Relaxed structures from a DFT study of interstitial C in YAl3N4 (Cm)

They can include metastable forms and reference structures, such as a clean host or a free molecule. Learned potentials proposed many of the starting structures, and made any amorphous part.

A periodic cell (Al54CN72Y18, charge +4), relaxed in r2SCAN:
145
Lattice="-6.4205 -3.2708 -10.0826 -5.9223 -11.4476 0.0128 -11.8446 6.5415 0.0256" pbc="T T T"
Y -12.163 -11.53 -10.057
Y -18.203 -9.817 -10.025
Y -18.271 -3.414 -10.041
Y -18.24 -0.11 -10.049
C -20.542 -5.412 -9.226
N -19.294 -5.02 -8.855
N -12.32 -13.215 -8.752
N -12.204 -9.857 -8.755
N -12.2 -6.594 -8.776
N -12.223 -3.33 -8.756
N -15.468 -9.818 -8.65
N -9.503 -8.266 -8.652
N -18.113 -8.124 -8.69
N -15.439 -6.56 -8.652
N -9.54 -4.949 -8.657
N -18.101 -1.796 -8.71
N -9.575 -1.669 -8.654
N -12.213 -0.029 -8.732
N -18.138 1.528 -8.708
N -21.659 -5.077 -8.552
N -15.41 -3.266 -8.611
N -15.456 -0.014 -8.589
N -21.415 -8.23 -8.46
Al -10.484 -6.591 -8.052
Al -10.529 -9.828 -7.969
Al -16.377 -8.195 -7.97
Al -10.503 -3.322 -8.047
Al -16.39 -1.656 -7.963
Al -10.481 -0.019 -8.022
Al -10.693 -13.256 -7.918
Al -16.457 1.582 -7.937
Al -13.696 -9.871 -7.661
Al -15.728 -4.923 -7.727
Al -13.629 -6.661 -7.647
Al -7.79 -4.963 -7.64
Al -13.636 -3.202 -7.625
Al -19.608 -1.697 -7.618
Al -7.84 -1.688 -7.641
Al -13.696 0.013 -7.632
Al -19.59 -8.184 -7.548
Al -18.929 -4.928 -7.065
N -13.584 -11.486 -6.664
N -13.56 -8.244 -6.658
N -7.653 -6.609 -6.669
N -13.877 -4.939 -6.653
N -7.711 -3.337 -6.638
N -13.587 -1.614 -6.609
N -13.515 1.626 -6.627
N -19.355 -6.625 -6.46
N -19.392 -3.238 -6.501
N -17.064 -4.9 -6.28
N -11.114 -6.553 -6.192
N -11.179 -3.313 -6.187
N -11.019 0.003 -6.173
N -11.065 -9.831 -6.126
N -16.865 -8.214 -6.1
N -5.229 -1.678 -6.111
N -16.898 -1.589 -6.077
N -17.002 1.633 -6.088
Al -11.995 -4.96 -5.7
Al -11.913 -1.584 -5.724
Al -11.979 -11.461 -5.612
Al -11.946 -8.204 -5.632
Al -6.047 -6.516 -5.635
Al -6.095 -3.301 -5.589
Al -11.886 1.636 -5.635
Al -17.794 -6.702 -5.452
Al -17.842 -3.107 -5.51
Y -9.19 -13.056 -5.077
Y -9.159 -6.517 -5.066
Y -9.234 -3.213 -5.072
Y -15.046 1.676 -5.052
Y -9.143 -9.78 -5.026
Y -14.958 -8.09 -4.983
Y -9.115 0.08 -5.04
Y -15.007 -1.602 -4.943
Y -15.182 -4.707 -4.779
N -8.95 -11.437 -3.73
N -8.94 -8.128 -3.687
N -12.158 -4.918 -3.67
N -8.98 -4.851 -3.749
N -8.936 -1.584 -3.731
N -12.085 -1.525 -3.676
N -14.838 0.04 -3.664
N -8.939 1.711 -3.672
N -14.871 3.313 -3.702
N -12.24 -8.116 -3.578
N -6.351 -6.469 -3.646
N -14.888 -6.388 -3.649
N -18.063 -3.299 -3.586
N -6.303 -3.245 -3.577
N -6.291 0.038 -3.587
N -12.142 1.725 -3.616
N -18.064 -6.524 -3.509
Al -12.784 -3.214 -3.334
N -14.617 -3.053 -3.222
Al -13.041 0.158 -3.05
Al -7.296 -4.838 -2.996
Al -7.246 -1.599 -2.985
Al -7.243 -8.092 -2.924
Al -13.165 -6.474 -2.905
Al -19.114 -4.924 -2.947
Al -7.238 1.673 -2.94
Al -13.175 3.304 -2.944
Al -4.648 -6.409 -2.722
Al -10.45 -8.145 -2.6
Al -10.373 -4.907 -2.58
Al -4.533 -3.233 -2.627
Al -10.351 -1.54 -2.582
Al -4.51 0.026 -2.61
Al -10.402 1.713 -2.561
Al -16.356 -6.502 -2.488
Al -16.479 -3.253 -2.495
N -16.417 -1.521 -1.823
N -4.413 -4.876 -1.656
Al -14.594 -1.611 -1.663
N -10.31 -9.772 -1.635
N -10.335 -6.518 -1.603
N -10.425 -3.217 -1.634
N -4.426 -1.614 -1.634
N -10.345 0.067 -1.565
N -10.285 3.336 -1.55
N -16.271 -4.837 -1.516
N -13.652 0.011 -1.247
N -7.747 -8.155 -1.061
N -7.877 -4.873 -1.125
N -7.887 -1.61 -1.112
N -1.956 -0.005 -1.147
N -7.804 1.69 -1.063
N -13.736 3.261 -1.085
N -13.74 -6.382 -1.017
Al -8.696 -9.788 -0.598
Al -8.697 -6.547 -0.575
Al -8.739 -3.25 -0.605
Al -2.824 -1.656 -0.612
Al -8.702 0.054 -0.575
Al -14.632 1.604 -0.639
Al -8.689 3.318 -0.514
Al -14.769 -4.863 -0.344
N -14.158 -2.95 -0.334
Y -5.926 -4.965 -0.054
Y -11.888 -3.329 0.005
Y -5.941 -1.679 -0.043
Y -0.097 -0.119 -0.013
Y -5.854 1.612 -0.01

A periodic cell (Al54CN72Y18, atomic moments summing to 1.2 μB), relaxed in r2SCAN:
145
Lattice="-6.4205 -3.2708 -10.0826 -5.9223 -11.4476 0.0128 -11.8446 6.5415 0.0256" pbc="T T T"
Y -12.372 -8.173 -10.057
Y -12.336 -4.898 -10.065
Y -18.279 -3.311 -10.052
Y -12.328 -1.598 -10.067
Y -18.39 -9.742 -10.005
Y -24.082 -8.183 -10.006
Y -18.387 -6.609 -9.996
N -20.339 -8.181 -8.926
N -12.28 -13.033 -8.725
N -12.142 -9.815 -8.722
N -17.73 -8.18 -8.733
N -12.147 -6.539 -8.732
N -18.086 -4.945 -8.707
N -12.192 -3.247 -8.735
N -18.119 -1.66 -8.716
N -12.173 0.045 -8.724
N -18.214 1.572 -8.716
N -15.31 -9.859 -8.576
C -21.631 -8.184 -8.619
N -9.5 -8.175 -8.613
N -15.311 -6.499 -8.568
N -21.358 -4.907 -8.571
N -9.542 -4.9 -8.609
N -15.439 -3.271 -8.59
N -9.544 -1.632 -8.606
N -15.457 -0.01 -8.579
Al -10.452 -9.8 -7.98
Al -16.13 -8.178 -7.981
Al -10.464 -6.544 -7.983
Al -16.375 -4.924 -7.97
Al -10.496 -3.262 -7.981
Al -16.418 -1.658 -7.976
Al -10.463 0.024 -7.98
Al -10.624 -12.944 -7.931
Al -16.561 1.489 -7.921
Al -13.603 -9.844 -7.593
Al -13.599 -6.512 -7.599
Al -19.567 -4.925 -7.588
Al -7.816 -4.916 -7.617
Al -13.665 -3.256 -7.621
Al -19.595 -1.645 -7.594
Al -7.807 -1.63 -7.614
Al -13.652 0.015 -7.607
Al -18.99 -8.181 -7.421
N -13.534 -11.455 -6.588
N -13.541 -8.177 -6.636
N -7.666 -6.558 -6.62
N -19.367 -6.536 -6.581
N -13.508 -4.88 -6.634
N -19.469 -3.289 -6.615
N -7.648 -3.273 -6.633
N -13.531 -1.621 -6.636
N -13.453 1.623 -6.59
N -11.039 -9.817 -6.103
N -17.004 -8.183 -6.104
N -11.058 -6.544 -6.117
N -16.936 -4.885 -6.092
N -11.038 -3.263 -6.113
N -16.997 -1.628 -6.104
N -5.151 -1.621 -6.085
N -11.007 -0.014 -6.103
N -17.029 1.605 -6.068
Al -11.929 -8.184 -5.595
Al -6.062 -6.56 -5.577
Al -11.921 -4.894 -5.599
Al -17.855 -3.27 -5.587
Al -6.043 -3.272 -5.595
Al -11.924 -1.631 -5.602
Al -11.941 -11.439 -5.548
Al -17.802 -6.496 -5.516
Al -11.891 1.583 -5.526
Y -15.056 -1.602 -5.05
Y -15.045 1.655 -5.071
Y -9.108 -9.815 -5.01
Y -15.053 -8.209 -5.034
Y -20.937 -6.545 -5.039
Y -9.153 -6.538 -5.001
Y -15.004 -4.892 -5.035
Y -9.129 -3.279 -5
Y -9.1 -0.026 -4.993
N -8.981 -11.472 -3.679
N -9.015 -8.175 -3.665
N -14.924 -6.562 -3.725
N -14.924 -3.234 -3.721
N -14.927 0.037 -3.689
N -8.993 1.629 -3.666
N -14.924 3.268 -3.694
N -12.239 -8.196 -3.575
N -6.352 -6.542 -3.559
N -12.257 -4.902 -3.577
N -9.027 -4.907 -3.638
N -18.189 -3.262 -3.562
N -6.337 -3.277 -3.557
N -9.003 -1.658 -3.64
N -12.24 -1.613 -3.579
N -18.164 -6.546 -3.538
N -6.33 -0.004 -3.55
N -12.234 1.63 -3.538
Al -13.202 -6.575 -2.987
Al -13.204 -3.229 -2.988
Al -7.308 -8.174 -2.937
Al -19.12 -4.909 -2.897
Al -7.314 -4.906 -2.916
Al -7.294 -1.648 -2.916
Al -13.224 0.009 -2.936
Al -7.286 1.631 -2.93
Al -13.22 3.267 -2.939
Al -16.395 -6.557 -2.594
Al -4.551 -3.271 -2.587
Al -16.414 -3.247 -2.613
Al -16.414 0.019 -2.577
Al -4.548 -0.014 -2.585
Al -10.475 1.626 -2.558
Al -10.485 -8.181 -2.541
Al -10.507 -4.903 -2.522
Al -10.492 -1.642 -2.538
N -16.282 -4.897 -1.669
N -10.339 -9.836 -1.584
N -4.455 -4.904 -1.594
N -16.302 -1.626 -1.601
N -4.418 -1.638 -1.596
N -10.353 0.004 -1.566
N -10.369 3.272 -1.595
N -10.422 -6.555 -1.53
N -10.417 -3.26 -1.519
N -13.809 -6.583 -1.184
N -13.802 -3.222 -1.182
N -7.883 -8.174 -1.082
N -7.89 -4.908 -1.054
N -7.855 -1.639 -1.058
N -13.786 0.003 -1.071
N -1.869 -0.002 -1.06
N -7.847 1.635 -1.063
N -13.8 3.263 -1.081
Al -14.605 -4.9 -0.799
Al -8.722 -9.827 -0.551
Al -2.836 -4.91 -0.577
Al -14.684 -1.632 -0.597
Al -2.8 -1.626 -0.568
Al -8.753 3.268 -0.595
Al -8.777 -6.549 -0.535
Al -8.765 -3.261 -0.525
Al -8.734 -0.001 -0.545
Y -5.959 -8.15 -0.013
Y -11.883 3.231 -0.002

A periodic cell (Al54CN72Y18, charge -2), relaxed in r2SCAN:
145
Lattice="-6.4205 -3.2708 -10.0826 -5.9223 -11.4476 0.0128 -11.8446 6.5415 0.0256" pbc="T T T"
Y -12.375 -8.175 -10.061
Y -18.457 -9.702 -9.984
Y -23.941 -8.179 -9.988
Y -18.464 -6.646 -9.979
N -20.168 -8.181 -9.017
C -21.68 -8.185 -8.805
N -12.307 -13.012 -8.724
N -12.124 -9.814 -8.732
N -17.675 -8.175 -8.712
N -12.133 -6.532 -8.747
N -18.084 -4.954 -8.72
N -12.194 -3.239 -8.749
N -18.124 -1.674 -8.741
N -12.172 0.06 -8.73
N -18.244 1.552 -8.724
N -15.279 -9.866 -8.575
N -9.497 -8.171 -8.626
N -15.28 -6.494 -8.566
N -21.341 -4.897 -8.595
N -9.551 -4.891 -8.612
N -15.438 -3.277 -8.596
N -9.555 -1.626 -8.608
N -15.451 -0.026 -8.597
Al -10.572 -13.043 -8.014
Al -10.432 -9.82 -7.995
Al -16.103 -8.179 -7.955
Al -10.454 -6.541 -7.994
Al -16.379 -4.937 -7.985
Al -10.5 -3.254 -7.988
Al -16.421 -1.648 -8.002
Al -10.466 0.04 -7.991
Al -16.516 1.583 -8.01
Al -13.582 -9.852 -7.603
Al -13.581 -6.503 -7.609
Al -19.567 -4.945 -7.604
Al -7.82 -4.913 -7.632
Al -13.665 -3.25 -7.632
Al -19.592 -1.649 -7.612
Al -7.811 -1.626 -7.623
Al -13.657 0.035 -7.624
Al -19.099 -8.179 -7.534
N -13.506 -8.175 -6.664
N -13.523 -1.614 -6.654
N -13.53 -11.447 -6.579
N -7.682 -6.564 -6.631
N -19.354 -6.545 -6.578
N -13.496 -4.874 -6.641
N -19.47 -3.294 -6.635
N -7.661 -3.27 -6.635
N -13.442 1.631 -6.585
N -11.015 -9.823 -6.111
N -16.918 -8.188 -6.068
N -11.049 -6.54 -6.125
N -16.936 -4.89 -6.108
N -11.039 -3.257 -6.119
N -17.008 -1.625 -6.132
N -5.142 -1.626 -6.111
N -11.003 -0.008 -6.113
N -17.039 1.609 -6.104
Al -11.921 -11.455 -5.572
Al -11.906 -8.191 -5.608
Al -6.062 -6.544 -5.617
Al -11.919 -4.89 -5.598
Al -17.855 -3.272 -5.608
Al -6.034 -3.268 -5.629
Al -11.926 -1.62 -5.612
Al -17.787 -6.528 -5.536
Al -11.878 1.611 -5.546
Y -20.93 -6.543 -5.061
Y -15.063 -1.571 -5.089
Y -15.059 1.677 -5.112
Y -9.083 -9.821 -5.008
Y -14.985 -8.233 -5.028
Y -9.149 -6.532 -5
Y -15.008 -4.894 -5.05
Y -9.133 -3.279 -5.002
Y -9.105 -0.032 -4.998
N -14.907 -6.569 -3.763
N -14.921 -3.203 -3.78
N -8.958 -11.478 -3.679
N -9.016 -8.172 -3.671
N -14.936 0.061 -3.715
N -8.981 1.601 -3.654
N -14.925 3.271 -3.707
N -12.237 -8.204 -3.592
N -18.16 -6.562 -3.561
N -6.36 -6.53 -3.579
N -12.257 -4.897 -3.591
N -9.033 -4.903 -3.638
N -6.337 -3.274 -3.561
N -18.196 -3.247 -3.599
N -9.005 -1.661 -3.638
N -12.238 -1.603 -3.594
N -6.314 -0.014 -3.553
N -12.228 1.629 -3.546
Al -13.208 -6.57 -2.984
Al -13.223 -3.219 -2.996
Al -13.233 0.021 -2.959
Al -13.214 3.269 -2.957
Al -7.302 -8.17 -2.948
Al -19.081 -4.914 -2.891
Al -7.317 -4.901 -2.921
Al -7.291 -1.651 -2.92
Al -7.273 1.615 -2.928
Al -16.377 -6.553 -2.622
Al -4.545 -3.264 -2.596
Al -16.398 -3.247 -2.645
Al -16.419 0.027 -2.597
Al -4.528 -0.015 -2.591
Al -10.477 1.623 -2.566
Al -10.482 -8.175 -2.541
Al -10.516 -4.901 -2.516
Al -10.499 -1.649 -2.535
N -16.296 -4.893 -1.775
N -10.322 -9.838 -1.59
N -4.462 -4.897 -1.602
N -16.317 -1.615 -1.632
N -4.4 -1.633 -1.598
N -10.353 0.001 -1.567
N -10.367 3.266 -1.619
N -10.435 -6.553 -1.531
N -10.432 -3.264 -1.517
N -13.833 -6.606 -1.221
N -13.835 -3.196 -1.229
N -7.882 -8.168 -1.091
N -7.895 -4.908 -1.058
N -7.854 -1.646 -1.061
N -13.8 0.015 -1.097
N -1.827 0 -1.057
N -7.836 1.623 -1.065
N -13.797 3.266 -1.094
Al -14.648 -4.9 -0.671
Al -8.692 -9.84 -0.555
Al -2.835 -4.903 -0.591
Al -14.694 -1.637 -0.621
Al -2.769 -1.608 -0.571
Al -8.752 3.274 -0.61
Al -8.792 -6.549 -0.533
Al -8.784 -3.266 -0.519
Al -8.733 -0.002 -0.547
Y -5.953 -8.155 -0.022
Y -5.907 -1.619 0.004
Y -11.877 -0.061 0.013
Y -5.894 1.694 0.009
Y -11.874 3.233 -0.016

A periodic cell (Al54CN72Y18, charge -1, atomic moments summing to 0.6 μB), relaxed in r2SCAN:
145
Lattice="-6.4205 -3.2708 -10.0826 -5.9223 -11.4476 0.0128 -11.8446 6.5415 0.0256" pbc="T T T"
Y -12.377 -8.176 -10.068
Y -18.434 -9.711 -10.015
Y -24.001 -8.18 -10.034
Y -18.437 -6.634 -10.007
N -20.244 -8.182 -8.956
C -21.644 -8.186 -8.819
N -12.138 -6.534 -8.751
N -12.192 -3.24 -8.755
N -12.277 -13.039 -8.735
N -12.129 -9.82 -8.739
N -17.702 -8.176 -8.737
N -18.088 -4.956 -8.732
N -18.122 -1.663 -8.744
N -12.174 0.064 -8.744
N -18.213 1.579 -8.731
N -15.29 -9.861 -8.586
N -9.499 -8.176 -8.63
N -15.294 -6.495 -8.579
N -21.351 -4.918 -8.591
N -9.542 -4.893 -8.621
N -15.441 -3.269 -8.605
N -9.545 -1.628 -8.618
N -15.456 -0.002 -8.596
Al -10.589 -13.022 -7.973
Al -10.44 -9.818 -7.997
Al -16.116 -8.178 -7.985
Al -10.457 -6.542 -8
Al -16.38 -4.931 -7.993
Al -10.497 -3.256 -7.998
Al -16.421 -1.644 -8.003
Al -10.464 0.035 -8
Al -16.531 1.567 -7.965
Al -13.589 -9.85 -7.61
Al -13.589 -6.506 -7.615
Al -19.567 -4.933 -7.61
Al -7.81 -4.906 -7.639
Al -13.665 -3.252 -7.639
Al -19.594 -1.643 -7.618
Al -7.799 -1.633 -7.632
Al -13.653 0.026 -7.628
Al -19.039 -8.182 -7.479
N -13.521 -8.177 -6.664
N -13.525 -1.615 -6.661
N -13.525 -11.455 -6.598
N -7.671 -6.555 -6.644
N -19.364 -6.538 -6.595
N -13.504 -4.876 -6.649
N -19.471 -3.289 -6.645
N -7.65 -3.271 -6.64
N -13.449 1.624 -6.597
N -11.024 -9.82 -6.116
N -16.967 -8.186 -6.102
N -11.054 -6.541 -6.131
N -16.939 -4.885 -6.116
N -11.04 -3.261 -6.128
N -17.004 -1.622 -6.134
N -5.138 -1.627 -6.104
N -11.005 -0.011 -6.12
N -17.029 1.612 -6.092
Al -11.926 -11.448 -5.572
Al -11.917 -8.187 -5.611
Al -6.061 -6.548 -5.611
Al -11.923 -4.892 -5.608
Al -17.858 -3.267 -5.616
Al -6.036 -3.268 -5.615
Al -11.925 -1.626 -5.618
Al -17.797 -6.511 -5.542
Al -11.885 1.595 -5.545
Y -20.926 -6.543 -5.053
Y -15.01 -4.892 -5.054
Y -15.059 -1.578 -5.089
Y -15.05 1.667 -5.096
Y -9.091 -9.814 -5.02
Y -15.023 -8.226 -5.05
Y -9.149 -6.531 -5.015
Y -9.134 -3.279 -5.012
Y -9.1 -0.031 -5.011
N -14.92 -6.572 -3.766
N -14.926 -3.208 -3.772
N -8.972 -11.469 -3.687
N -9.024 -8.167 -3.68
N -14.938 0.049 -3.709
N -8.994 1.612 -3.673
N -14.93 3.27 -3.706
N -12.246 -8.198 -3.593
N -18.175 -6.558 -3.574
N -6.363 -6.532 -3.584
N -12.265 -4.899 -3.593
N -9.038 -4.904 -3.647
N -6.343 -3.273 -3.569
N -18.205 -3.245 -3.607
N -9.011 -1.659 -3.649
N -12.244 -1.609 -3.596
N -6.327 -0.009 -3.564
N -12.239 1.627 -3.555
Al -7.312 -8.167 -2.955
Al -13.217 -6.57 -2.994
Al -13.226 -3.224 -3
Al -13.234 0.012 -2.957
Al -13.222 3.267 -2.957
Al -19.099 -4.908 -2.908
Al -7.322 -4.901 -2.929
Al -7.299 -1.647 -2.928
Al -7.286 1.624 -2.941
Al -16.418 -3.242 -2.66
Al -10.492 -8.176 -2.554
Al -16.398 -6.556 -2.638
Al -4.554 -3.266 -2.6
Al -16.425 0.024 -2.598
Al -4.542 -0.012 -2.599
Al -10.483 1.625 -2.576
Al -10.52 -4.902 -2.53
Al -10.502 -1.644 -2.547
N -16.313 -4.893 -1.785
N -10.336 -9.835 -1.597
N -4.463 -4.899 -1.607
N -16.321 -1.621 -1.631
N -4.413 -1.633 -1.607
N -10.36 0.005 -1.578
N -10.378 3.272 -1.624
N -10.436 -6.554 -1.537
N -10.432 -3.261 -1.526
N -13.839 -6.586 -1.211
N -13.836 -3.214 -1.215
N -7.884 -8.17 -1.098
N -7.896 -4.907 -1.067
N -7.86 -1.639 -1.07
N -13.801 0.006 -1.094
N -1.849 0.001 -1.072
N -7.85 1.634 -1.076
N -13.798 3.265 -1.096
Al -14.674 -4.897 -0.728
Al -8.71 -9.834 -0.566
Al -2.838 -4.906 -0.593
Al -14.698 -1.638 -0.624
Al -2.787 -1.614 -0.581
Al -8.739 0.002 -0.558
Al -8.761 3.278 -0.619
Al -8.787 -6.549 -0.544
Al -8.779 -3.262 -0.533
Y -5.957 -8.161 -0.024
Y -5.916 -1.622 -0.001
Y -11.874 -0.05 0.011
Y -5.907 1.688 0
Y -11.877 3.241 -0.017

A periodic cell (Al54CN72Y18, charge +1, atomic moments summing to 0.6 μB), relaxed in r2SCAN:
145
Lattice="-6.4205 -3.2708 -10.0826 -5.9223 -11.4476 0.0128 -11.8446 6.5415 0.0256" pbc="T T T"
Y -12.354 -8.19 -10.068
Y -18.32 -6.554 -10.055
Y -12.324 -4.907 -10.067
Y -24.037 -8.182 -10.036
Y -18.267 -3.282 -10.042
N -21.319 -8.144 -9.328
N -12.226 -13.077 -8.696
N -12.167 -9.829 -8.719
N -17.97 -8.186 -8.749
N -12.173 -6.555 -8.735
N -18.101 -4.928 -8.702
N -12.188 -3.259 -8.736
N -18.12 -1.634 -8.705
N -12.183 0.028 -8.726
N -18.16 1.618 -8.684
N -15.385 -9.834 -8.596
N -9.511 -8.179 -8.614
N -15.392 -6.53 -8.592
N -9.53 -4.907 -8.609
N -15.448 -3.272 -8.591
N -9.528 -1.635 -8.602
N -15.458 -0.01 -8.551
N -21.369 -4.909 -8.544
C -21.683 -8.195 -8.15
Al -16.26 -8.184 -8.067
Al -10.47 -9.792 -7.973
Al -10.477 -6.55 -7.99
Al -16.391 -4.914 -7.967
Al -10.488 -3.27 -7.987
Al -16.419 -1.664 -7.964
Al -10.471 0.005 -7.983
Al -10.643 -12.863 -7.794
Al -16.581 1.399 -7.78
Al -13.642 -9.833 -7.604
Al -13.639 -6.537 -7.616
Al -19.582 -4.916 -7.587
Al -7.798 -4.907 -7.601
Al -13.668 -3.263 -7.628
Al -19.605 -1.639 -7.59
Al -7.788 -1.641 -7.603
Al -13.654 0.004 -7.604
Al -18.811 -8.186 -7.162
N -13.533 -4.898 -6.661
N -13.55 -11.443 -6.602
N -13.565 -8.182 -6.632
N -7.67 -6.558 -6.614
N -19.38 -6.515 -6.555
N -19.473 -3.282 -6.616
N -7.645 -3.271 -6.611
N -13.53 -1.633 -6.639
N -13.46 1.594 -6.555
N -11.048 -9.81 -6.101
N -17.11 -8.186 -6.145
N -11.073 -6.551 -6.134
N -16.932 -4.873 -6.083
N -11.046 -3.277 -6.128
N -16.999 -1.627 -6.093
N -11.001 -0.03 -6.103
N -5.199 -1.58 -5.986
N -17.075 1.572 -5.968
Al -11.945 -8.186 -5.605
Al -11.931 -4.907 -5.635
Al -17.864 -3.258 -5.588
Al -11.92 -1.648 -5.615
Al -11.97 -11.405 -5.512
Al -6.089 -6.583 -5.522
Al -17.828 -6.428 -5.474
Al -6.061 -3.269 -5.54
Al -11.91 1.507 -5.47
Y -15.124 -8.213 -5.089
Y -15.05 -1.594 -5.053
Y -9.111 -9.822 -5.01
Y -20.958 -6.547 -5.007
Y -9.175 -6.549 -5.012
Y -14.992 -4.889 -5.033
Y -9.146 -3.279 -5.002
Y -9.094 -0.025 -4.991
Y -15.066 1.653 -5.041
N -14.918 -6.59 -3.754
N -8.975 -11.468 -3.66
N -8.998 -8.182 -3.671
N -9.002 -4.917 -3.659
N -14.899 -3.225 -3.722
N -14.911 0.03 -3.674
N -9 1.657 -3.688
N -14.915 3.264 -3.675
N -12.216 -8.205 -3.585
N -12.247 -4.91 -3.611
N -18.196 -3.256 -3.576
N -8.98 -1.655 -3.644
N -12.209 -1.606 -3.596
N -18.173 -6.552 -3.542
N -6.343 -6.559 -3.525
N -6.328 -3.275 -3.524
N -6.341 0.018 -3.526
N -12.222 1.622 -3.519
Al -13.175 -6.602 -3.041
Al -13.158 -3.214 -3.031
Al -7.305 -8.177 -2.927
Al -19.116 -4.9 -2.885
Al -7.301 -4.912 -2.917
Al -7.282 -1.641 -2.906
Al -13.211 -0.003 -2.924
Al -7.295 1.649 -2.935
Al -13.216 3.258 -2.923
Al -16.435 -3.23 -2.663
Al -10.466 -8.196 -2.557
Al -16.414 -6.576 -2.638
Al -10.484 -4.912 -2.556
Al -4.543 -3.273 -2.569
Al -10.466 -1.631 -2.553
Al -16.4 0.007 -2.563
Al -4.546 -0.006 -2.572
Al -10.458 1.633 -2.549
N -16.312 -4.899 -1.777
N -10.324 -9.83 -1.57
N -10.378 -6.556 -1.565
N -4.43 -4.912 -1.59
N -10.375 -3.269 -1.561
N -16.284 -1.649 -1.597
N -4.402 -1.634 -1.59
N -10.344 0.005 -1.567
N -10.366 3.289 -1.593
N -13.754 -6.575 -1.225
N -13.727 -3.23 -1.218
N -7.854 -8.182 -1.065
Al -14.6 -4.893 -1.064
N -7.872 -4.911 -1.058
N -13.771 -0.016 -1.059
N -7.858 1.655 -1.066
N -13.778 3.259 -1.066
N -7.847 -1.631 -1.049
N -1.84 -0.002 -1.04
Al -8.749 -6.555 -0.558
Al -2.82 -4.917 -0.567
Al -8.741 -3.264 -0.554
Al -14.663 -1.655 -0.606
Al -2.787 -1.626 -0.559
Al -8.747 3.29 -0.604
Al -8.71 -9.828 -0.536
Al -8.73 0.004 -0.542
Y -5.927 -8.182 0.005
Y -11.913 -6.53 0.011
Y -5.913 1.649 0.012
Y -11.864 3.264 0.022
